Relaxed surfaces of SmHfTaO6 (P212121)

Miller indices refer to the conventional cell with roughly a = 11.3 Å, b = 7.6 Å, c = 5.4 Å. A slab's termination, or an adsorbate's site, needn't be the most stable one. Unless it was free, the lattice is the bulk crystal's, which may come from another functional.

A (201) slab (12 Hf, 72 O, 12 Sm and 12 Ta atoms), relaxed in r2SCAN:
108
Lattice="7.6198 0 0 0 15.573 0 0 0 27.0539" pbc="T T F"
O 5.785 0.57 7.786
O 4.102 13.648 7.768
O 1.749 11.901 7.871
O 7.237 13.671 8.022
Sm 5.76 3.073 8.432
Hf 3.915 15.455 8.42
O 1.828 15.286 8.531
Ta 7.517 15.487 8.531
Hf 3.665 11.875 8.594
Ta 0.078 11.856 8.729
O 7.139 4.739 8.844
O 3.578 9.831 8.828
O 5.744 11.451 8.758
O 0.138 1.874 8.905
O 4.325 4.863 8.915
O 3.664 1.979 8.959
O 0.224 9.93 8.963
Sm 1.938 8.449 9.643
Sm 5.673 9.329 9.842
O 1.969 6.083 10.105
O 4.146 7.548 10.421
O 3.266 12.544 10.402
O 7.302 15.273 10.364
O 4.145 15.355 10.373
Hf 7.601 5.532 10.501
Ta 3.87 5.579 10.514
O 7.311 7.649 10.548
O 0.496 12.448 10.457
O 5.687 2.314 10.601
Ta 3.745 1.984 10.876
Hf 0.107 2.028 10.96
Sm 1.921 14.419 11.086
O 1.978 1.191 11.157
O 3.299 3.755 11.342
O 5.673 5.34 11.315
O 0.555 3.839 11.539
O 4.362 9.963 11.673
O 7.095 10.037 11.832
O 1.858 8.573 11.882
O 5.763 12.524 11.918
Sm 5.715 14.912 12.138
Hf 3.864 11.782 12.206
Ta 7.542 11.816 12.322
Ta 0.025 8.148 12.537
Hf 3.783 8.175 12.553
O 7.149 1.152 12.702
O 4.278 1.27 12.721
O 3.49 6.163 12.658
O 1.842 11.443 12.659
O 0.352 6.289 12.787
O 0.319 13.848 12.77
O 3.471 13.94 12.806
O 5.775 7.819 13.008
Sm 1.917 4.58 13.404
Sm 5.727 5.495 13.65
O 1.966 2.256 14.046
O 7.281 11.707 14.248
O 4.161 3.786 14.266
O 0.468 8.805 14.333
O 4.129 11.8 14.284
O 7.3 3.911 14.396
O 3.339 8.923 14.352
O 5.652 14.205 14.395
Ta 3.835 1.927 14.517
Hf 7.593 1.899 14.501
Ta 3.732 13.831 14.732
Hf 0.054 13.866 14.848
Sm 1.905 10.735 14.916
O 1.953 13.123 15.136
O 3.285 0.038 15.222
O 5.668 1.501 15.172
O 0.552 0.112 15.381
O 4.365 6.235 15.515
O 1.863 4.734 15.738
O 7.109 6.32 15.712
O 5.788 8.883 15.897
Sm 5.731 11.229 15.967
Hf 3.917 8.046 16.094
Ta 7.555 8.09 16.178
O 3.501 2.425 16.506
Ta 0.061 4.496 16.54
O 1.877 7.761 16.453
O 0.336 2.526 16.633
Hf 3.791 4.543 16.553
O 4.306 13.2 16.597
O 0.335 10.292 16.681
O 3.492 10.374 16.69
O 7.076 13.103 16.652
O 5.779 3.992 16.949
Sm 1.863 0.746 17.212
Sm 5.747 1.626 17.411
O 4.034 0.145 18.091
O 0.515 5.211 18.139
O 7.474 8.096 18.095
O 3.948 8.201 18.149
O 7.388 0.244 18.226
O 3.33 5.335 18.21
Ta 3.888 13.791 18.325
O 1.934 14.197 18.296
Ta 3.707 10.16 18.523
O 5.638 10.362 18.523
Hf 7.475 13.773 18.46
Sm 1.95 7.001 18.622
Hf 0.105 10.193 18.634
O 3.427 11.976 19.032
O 5.559 13.747 19.183
O 1.975 9.505 19.268
O 0.292 12 19.286

A (301) slab (16 Hf, 96 O, 16 Sm and 16 Ta atoms), relaxed in r2SCAN:
144
Lattice="7.6198 0 0 0 19.6273 0 0 0 27.764" pbc="T T F"
O 2.86 1.546 7.743
O 4.417 9.835 7.728
O 1.72 16.488 8.153
O 4.054 18.237 8.235
O 7.507 4.266 8.296
O 4.159 4.406 8.418
O 7.18 18.179 8.589
Sm 2.045 3.348 8.659
O 5.716 6.652 8.664
O 3.548 14.318 8.678
O 2.053 5.834 8.833
O 0.18 14.354 8.838
Hf 3.659 16.392 8.826
O 5.796 1.029 8.937
Hf 3.728 0.365 8.988
O 5.717 15.903 8.959
Ta 0.067 16.275 8.985
Hf 0.009 6.081 9.14
O 1.884 10.39 9.102
Ta 3.975 6.133 9.232
Sm 1.922 12.807 9.197
Ta 3.874 9.844 9.383
Ta 7.488 0.167 9.476
Sm 5.851 3.283 9.583
Sm 5.605 13.626 9.572
O 1.779 19.429 9.645
Hf 0.015 9.828 9.82
O 3.403 7.95 9.875
O 4.067 11.795 9.872
O 7.284 11.886 9.972
O 0.348 2.099 10.101
O 0.522 7.905 10.056
O 5.688 9.487 10.202
O 3.495 2.394 10.279
O 3.298 16.695 10.748
O 7.154 5.111 10.783
O 0.501 16.558 10.789
O 4.331 5.348 10.905
O 7.234 19.372 11.261
O 4.121 19.591 11.272
O 1.834 12.482 11.442
O 4.361 13.894 11.529
O 7.089 13.951 11.718
O 5.705 2.287 11.802
O 3.491 9.974 11.809
O 0.352 10.068 11.776
Sm 1.973 18.444 11.752
Sm 2.01 8.202 11.964
Hf 3.746 11.966 12.035
Ta 7.612 12.091 12.048
Ta 3.797 1.798 12.055
Hf 0.079 1.86 12.229
O 1.97 1.089 12.327
O 5.763 16.361 12.25
O 1.984 5.862 12.35
O 5.773 11.539 12.399
Hf 3.854 15.586 12.362
Ta 7.563 15.667 12.532
Sm 5.657 9.192 12.561
Hf 7.599 5.393 12.707
Ta 3.868 5.371 12.828
O 1.846 15.152 12.762
O 4.148 7.365 12.913
Sm 5.679 18.666 12.894
O 3.356 3.481 13.032
O 7.31 7.473 12.966
O 0.558 3.51 13.175
O 0.318 17.5 13.332
O 5.691 5.002 13.372
O 3.493 17.585 13.379
O 7.118 0.725 13.795
O 4.297 0.847 13.876
O 0.487 12.236 13.888
O 3.308 12.358 13.969
O 1.881 8.081 14.392
O 7.303 15.126 14.385
O 4.128 15.21 14.432
O 4.368 9.573 14.589
O 7.166 9.603 14.732
O 3.5 5.611 14.798
O 0.339 5.718 14.851
Ta 0.058 7.712 14.936
Sm 1.869 14.045 14.87
O 5.656 17.558 15.002
Hf 3.789 7.69 15.057
Sm 1.847 3.891 15.203
Ta 3.753 17.044 15.232
O 1.963 1.545 15.365
O 5.794 7.222 15.414
O 5.78 11.994 15.437
Hf 0.044 17.125 15.402
Hf 3.889 11.224 15.535
O 1.953 16.349 15.514
Ta 3.802 0.993 15.716
Hf 7.556 1.118 15.729
Ta 7.607 11.285 15.709
Sm 5.82 4.881 15.8
O 4.162 3.016 15.988
O 7.301 3.109 15.955
O 1.895 10.796 15.962
Sm 5.783 14.267 16.012
O 3.279 18.76 16.046
O 0.551 18.817 16.235
O 5.644 0.601 16.322
O 0.311 13.119 16.492
O 3.424 13.339 16.503
O 0.521 7.735 16.859
O 3.344 7.972 16.98
O 7.108 16.016 17.016
O 4.311 16.153 16.975
O 7.305 10.689 17.485
O 1.878 3.597 17.562
O 4.332 5.178 17.708
O 4.158 10.984 17.663
O 3.474 1.198 17.792
O 0.257 1.288 17.892
Hf 3.825 3.255 17.944
O 7.213 5.134 17.889
O 5.589 13.282 18.119
Sm 2.041 9.8 18.181
Sm 1.795 19.085 18.192
Ta 3.678 12.916 18.288
Ta 0.065 3.24 18.381
Ta 0.165 6.951 18.532
Sm 5.732 0.277 18.567
Hf 3.819 7.002 18.624
O 5.693 2.693 18.661
O 1.986 12.055 18.827
Hf 7.538 12.719 18.775
Ta 3.877 16.436 18.779
O 1.908 16.808 18.804
O 5.863 7.249 18.931
Hf 7.469 16.319 18.938
O 3.99 18.357 18.926
O 1.906 6.431 19.1
Sm 5.855 9.736 19.105
O 7.358 18.392 19.086
O 3.37 14.532 19.175
O 0.349 8.678 19.345
O 3.697 8.817 19.468
O 0.244 14.474 19.529
O 5.53 16.223 19.611
O 0.607 3.248 20.036
O 6.67 11.538 20.021

A (010) slab (8 Hf, 48 O, 8 Sm and 8 Ta atoms), relaxed in r2SCAN:
72
Lattice="5.3425 0 0 0 11.3291 0 0 0 30.7902" pbc="T T F"
O 3.054 1.367 7.77
O 3.466 9.646 7.763
Sm 1.726 10.891 7.903
O 4.997 3.095 9.035
O 0.763 8.921 8.977
O 5.286 0.268 9.31
Ta 3.816 1.646 9.426
O 0.176 5.82 9.371
Hf 4.259 9.651 9.534
Hf 1.551 7.273 9.797
Ta 1.025 4.149 9.949
O 2.748 11.148 9.947
O 2.152 2.553 10.101
O 2.561 5.347 10.052
O 3.429 7.914 10.166
Sm 1.098 0.523 11.502
O 4.383 1.641 11.482
O 0.306 4.319 11.626
Sm 4.158 6.188 11.588
O 4.955 9.974 11.58
O 0.95 7.308 11.651
O 1.897 2.306 12.955
O 3.295 8.085 12.982
O 2.736 11.004 13.116
O 2.565 5.472 13.203
Ta 4.231 9.759 13.32
Hf 3.78 1.659 13.408
Hf 1.1 4.012 13.582
Ta 1.553 7.255 13.64
O 5.259 0.197 13.749
O 0.055 6.014 13.847
O 4.568 3.386 14.036
O 0.64 8.914 13.971
O 3.648 9.712 15.286
Sm 1.558 10.837 15.332
O 3.087 1.336 15.403
O 2.255 7.001 15.387
O 1.695 4.047 15.505
Sm 3.785 5.173 15.458
O 4.702 3.249 16.82
O 0.774 9.05 16.754
O 5.287 0.349 16.943
O 0.083 5.862 17.041
Ta 3.79 1.59 17.15
Hf 4.243 9.676 17.208
Hf 1.563 7.324 17.382
Ta 1.112 4.094 17.47
O 2.778 11.137 17.588
O 2.607 5.34 17.674
O 2.047 2.42 17.808
O 3.445 7.97 17.835
O 4.393 1.644 19.139
Sm 1.185 0.523 19.202
O 0.387 4.309 19.21
O 5.036 9.983 19.164
Sm 4.245 6.188 19.288
O 0.959 7.306 19.308
O 1.914 2.249 20.624
O 3.191 8.218 20.689
O 2.782 11.012 20.738
O 2.594 5.483 20.843
Ta 4.318 9.814 20.841
Hf 3.791 1.608 20.993
Hf 1.084 3.986 21.256
O 5.166 0.155 21.419
Ta 1.526 7.31 21.364
O 0.056 5.932 21.481
O 4.579 3.257 21.813
O 0.346 8.76 21.756
Sm 3.617 5.226 22.888
O 1.876 3.981 23.027
O 2.288 7.032 23.02

A (101) slab (12 Hf, 72 O, 12 Sm and 12 Ta atoms), relaxed in r2SCAN:
108
Lattice="7.6198 0 0 0 12.5256 0 0 0 29.9598" pbc="T T F"
Sm 1.905 7.44 8.085
O 7.122 4.009 8.201
O 4.31 4.126 8.26
Sm 5.751 2.302 8.356
O 5.783 12.271 8.435
O 3.982 7.077 8.817
O 7.453 7.216 8.907
O 1.932 5.505 9.088
O 0.128 1.331 9.16
O 3.65 1.443 9.168
O 4.134 9.919 9.205
O 1.811 11.668 9.165
Hf 3.898 11.839 9.259
Ta 7.527 11.884 9.348
O 7.209 9.998 9.451
Hf 7.543 5.213 9.606
Ta 3.89 5.281 9.599
O 1.859 8.526 9.929
O 5.656 5.288 10.423
O 5.677 2.213 10.648
Ta 7.588 8.397 10.571
Hf 3.843 8.473 10.558
O 3.282 3.813 10.941
Ta 3.732 1.983 11.016
Hf 0.096 2.017 11.104
O 0.524 3.925 11.101
O 5.766 8.22 11.193
O 7.342 12.198 11.176
O 4.131 12.281 11.159
O 3.505 6.536 11.379
O 1.977 1.287 11.507
O 0.294 6.667 11.461
O 0.495 9.495 12.148
O 3.311 9.643 12.113
Sm 1.932 11.537 12.232
Sm 1.904 5.261 12.539
Sm 5.706 6.255 12.55
O 7.13 1.722 13.024
O 4.277 1.871 12.973
Sm 5.706 12.33 13.02
O 5.777 10.032 13.579
O 4.135 4.796 13.684
O 7.288 4.94 13.782
O 1.952 3.253 13.922
O 0.328 11.548 13.929
Hf 3.874 9.42 14.05
O 3.496 11.664 13.979
O 4.339 7.499 14.079
Ta 7.573 9.457 14.069
O 7.12 7.605 14.233
Ta 3.838 3.034 14.478
Hf 7.583 2.987 14.497
O 1.861 9.222 14.587
O 1.843 6.161 14.741
O 5.653 2.947 15.219
O 5.67 12.411 15.373
Ta 0.029 6.074 15.482
Hf 3.773 6.121 15.463
O 3.311 1.503 15.727
O 0.529 1.609 15.881
Hf 0.065 12.213 15.91
Ta 3.763 12.177 15.891
O 5.762 5.855 16.038
O 7.306 9.969 15.981
O 4.138 10.085 16.031
O 3.478 4.168 16.177
O 0.325 4.311 16.275
O 1.967 11.601 16.381
O 3.32 7.386 16.936
Sm 1.896 9.303 16.94
O 0.467 7.237 16.987
Sm 1.896 2.852 17.41
Sm 5.714 3.846 17.421
Sm 5.742 10.096 17.728
O 7.121 11.99 17.847
O 4.305 12.138 17.812
O 4.104 2.441 18.499
O 5.787 7.821 18.453
O 7.315 2.571 18.58
O 1.956 0.888 18.766
O 0.321 9.353 18.801
O 3.532 9.435 18.784
O 4.334 5.182 18.859
Hf 3.906 7.09 18.855
Ta 7.542 7.125 18.944
O 7.091 5.295 19.018
O 1.867 6.894 19.312
Hf 0.033 0.635 19.402
Ta 3.778 0.71 19.389
O 1.846 3.819 19.537
O 5.669 0.582 20.031
Ta 0.08 3.827 20.361
Hf 3.733 3.895 20.354
O 3.399 11.635 20.508
Ta 3.717 9.749 20.612
Hf 0.088 9.794 20.701
O 7.46 7.664 20.792
O 3.938 7.776 20.8
O 5.621 9.965 20.795
O 0.324 11.714 20.755
O 5.742 3.603 20.872
O 3.644 1.892 21.053
O 0.172 2.03 21.143
O 1.973 9.362 21.525
Sm 1.941 6.806 21.604
O 0.5 4.981 21.7
O 3.312 5.098 21.759
Sm 5.715 1.667 21.875

A (100) slab (4 Hf, 24 O, 4 Sm and 4 Ta atoms), relaxed in r2SCAN:
36
Lattice="5.3425 0 0 0 7.6198 0 0 0 25.9913" pbc="T T F"
O 3.327 3.309 7.891
O 3.463 0.407 7.972
O 1.695 5.619 8.175
O 0.943 1.95 8.301
Hf 1.723 0.004 8.511
Ta 1.731 3.76 8.596
Sm 4.293 1.88 9.507
O 0.074 4.076 9.895
O 0.102 7.301 10.007
O 2.601 3.59 10.324
O 2.59 0.241 10.402
Sm 3.878 5.709 10.702
O 0.492 1.842 11.459
Ta 1.089 0.031 11.728
Hf 1.034 3.785 11.779
O 1.737 5.759 11.774
O 4.58 4.363 12.469
O 4.716 7.118 12.595
O 2.045 0.502 13.397
O 1.909 3.257 13.523
O 4.408 1.86 14.218
Hf 3.705 3.835 14.213
Ta 3.76 7.589 14.263
O 3.164 5.778 14.532
Sm 1.207 1.911 15.29
O 5.261 7.378 15.589
O 5.272 4.03 15.668
O 2.773 0.318 15.984
O 2.746 3.544 16.096
Sm 1.622 5.74 16.484
Ta 4.403 3.86 17.395
Hf 4.394 7.615 17.48
O 3.614 5.67 17.691
O 4.367 2 17.816
O 0.791 7.213 18.02
O 0.656 4.31 18.101

A (201) slab (20 Hf, 120 O, 20 Sm and 20 Ta atoms), relaxed in r2SCAN with the first 72 atoms held:
180
Lattice="7.6198 0 0 0 15.573 0 0 0 34.8271" pbc="T T F"
Sm 5.704 5.557 13.698
O 1.95 2.263 14.113
O 7.319 11.705 14.22
O 4.111 3.831 14.313
O 0.491 8.748 14.302
O 3.302 8.944 14.327
O 4.128 11.824 14.309
O 7.301 3.927 14.426
O 5.67 14.234 14.388
Hf 7.564 1.841 14.529
Ta 3.848 1.9 14.538
Hf 0.055 13.843 14.833
Ta 3.772 13.831 14.774
Sm 1.916 10.79 14.962
O 1.973 13.153 15.105
O 3.318 0.074 15.242
O 5.647 1.61 15.234
O 0.508 0.11 15.437
O 4.318 6.299 15.503
O 1.837 4.799 15.706
O 7.128 6.335 15.698
O 5.783 8.829 15.836
Sm 5.726 11.192 15.979
Hf 3.865 8.139 16.108
Ta 7.582 8.151 16.166
Ta 0.038 4.509 16.402
Hf 3.754 4.568 16.411
O 3.491 2.482 16.514
O 0.301 2.578 16.627
O 1.86 7.748 16.553
O 0.318 10.158 16.631
O 7.112 13.038 16.614
O 4.301 13.234 16.638
O 3.509 10.277 16.721
O 5.76 4.146 16.828
Sm 1.894 0.852 17.242
Sm 5.704 1.891 17.585
O 1.95 14.17 17.999
O 7.319 8.04 18.107
O 4.111 0.165 18.2
O 0.491 5.082 18.189
O 3.302 5.279 18.213
O 4.128 8.158 18.196
O 7.301 0.261 18.313
O 5.67 10.568 18.274
Hf 7.564 13.749 18.416
Ta 3.848 13.808 18.425
Hf 0.055 10.177 18.72
Ta 3.772 10.165 18.661
Sm 1.916 7.124 18.848
O 1.973 9.487 18.991
O 3.318 11.982 19.129
O 5.647 13.518 19.121
O 0.508 12.018 19.324
O 4.318 2.633 19.39
O 1.837 1.133 19.593
O 7.128 2.669 19.585
O 5.783 5.164 19.723
Sm 5.726 7.527 19.865
Hf 3.865 4.473 19.994
Ta 7.582 4.486 20.053
Ta 0.038 0.843 20.289
Hf 3.754 0.902 20.298
O 1.86 4.082 20.439
O 3.491 14.389 20.401
O 0.318 6.492 20.518
O 7.112 9.372 20.501
O 4.301 9.569 20.525
O 0.301 14.485 20.514
O 3.509 6.611 20.607
O 5.76 0.481 20.714
Sm 1.894 12.76 21.129
O 5.786 0.571 7.789
O 4.106 13.648 7.778
O 1.759 11.902 7.868
O 7.241 13.67 8.018
Sm 5.76 3.07 8.439
Hf 3.916 15.455 8.42
O 1.83 15.295 8.514
Ta 7.521 15.483 8.53
Hf 3.672 11.872 8.603
Ta 0.087 11.851 8.72
O 7.131 4.739 8.842
O 3.577 9.829 8.826
O 5.749 11.45 8.756
O 0.137 1.872 8.917
O 4.325 4.857 8.925
O 0.227 9.925 8.947
O 3.658 1.983 8.966
Sm 1.934 8.43 9.616
Sm 5.673 9.327 9.838
O 1.964 6.06 10.126
O 4.141 7.544 10.408
O 0.513 12.445 10.444
O 3.282 12.546 10.412
O 7.309 15.271 10.365
O 4.143 15.361 10.375
Hf 7.584 5.525 10.505
Ta 3.875 5.582 10.523
O 7.305 7.636 10.52
O 5.683 2.304 10.61
Ta 3.741 1.983 10.877
Hf 0.1 2.004 10.967
Sm 1.936 14.409 11.105
O 1.979 1.185 11.178
O 5.664 5.332 11.341
O 3.293 3.751 11.356
O 0.542 3.819 11.536
O 4.367 9.97 11.67
O 1.853 8.566 11.844
O 7.104 10.027 11.813
O 5.778 12.514 11.921
Sm 5.712 14.888 12.128
Hf 3.874 11.789 12.224
Ta 7.565 11.802 12.308
Ta 0.028 8.14 12.515
Hf 3.769 8.191 12.544
O 7.138 1.132 12.722
O 4.279 1.29 12.74
O 3.484 6.172 12.662
O 1.859 11.436 12.656
O 0.336 6.274 12.771
O 0.328 13.844 12.755
O 3.496 13.945 12.821
O 5.77 7.832 12.977
Sm 1.911 4.559 13.343
Sm 5.721 13.757 21.484
O 1.96 10.485 21.85
O 7.306 4.372 22.006
O 0.469 1.453 22.087
O 3.328 1.611 22.105
O 4.138 4.472 22.072
O 4.146 12.042 22.057
O 5.669 6.881 22.172
O 7.293 12.145 22.165
Hf 7.578 10.125 22.283
Ta 3.837 10.177 22.312
Ta 3.755 6.515 22.52
Hf 0.064 6.528 22.603
Sm 1.902 3.429 22.699
O 1.968 5.802 22.907
O 3.294 8.289 23.014
O 5.663 9.751 22.983
O 0.557 8.347 23.157
O 4.352 14.498 23.291
O 1.854 12.984 23.486
O 7.103 14.566 23.471
O 5.789 1.558 23.65
Sm 5.746 3.908 23.722
Hf 3.91 0.74 23.86
Ta 7.551 0.76 23.95
O 1.873 0.439 24.217
O 3.496 10.681 24.307
Ta 0.065 12.735 24.304
Hf 3.774 12.791 24.322
O 7.092 5.77 24.415
O 4.323 5.871 24.383
O 0.331 10.772 24.42
O 0.333 2.955 24.452
O 3.499 3.045 24.463
O 5.774 12.256 24.701
Sm 1.863 8.989 24.989
Sm 5.744 9.886 25.211
O 7.468 0.761 25.861
O 3.947 0.871 25.91
O 4.037 8.391 25.88
O 0.515 13.46 25.902
O 7.387 8.487 26.001
O 3.321 13.577 25.985
Ta 3.897 6.465 26.107
O 1.939 6.867 26.071
Hf 7.482 6.444 26.224
Ta 3.711 2.833 26.297
O 5.64 3.021 26.313
Hf 0.106 2.861 26.407
Sm 1.951 15.246 26.388
O 3.431 4.646 26.809
O 1.976 2.173 27.038
O 0.296 4.668 27.05
O 5.569 6.414 26.96
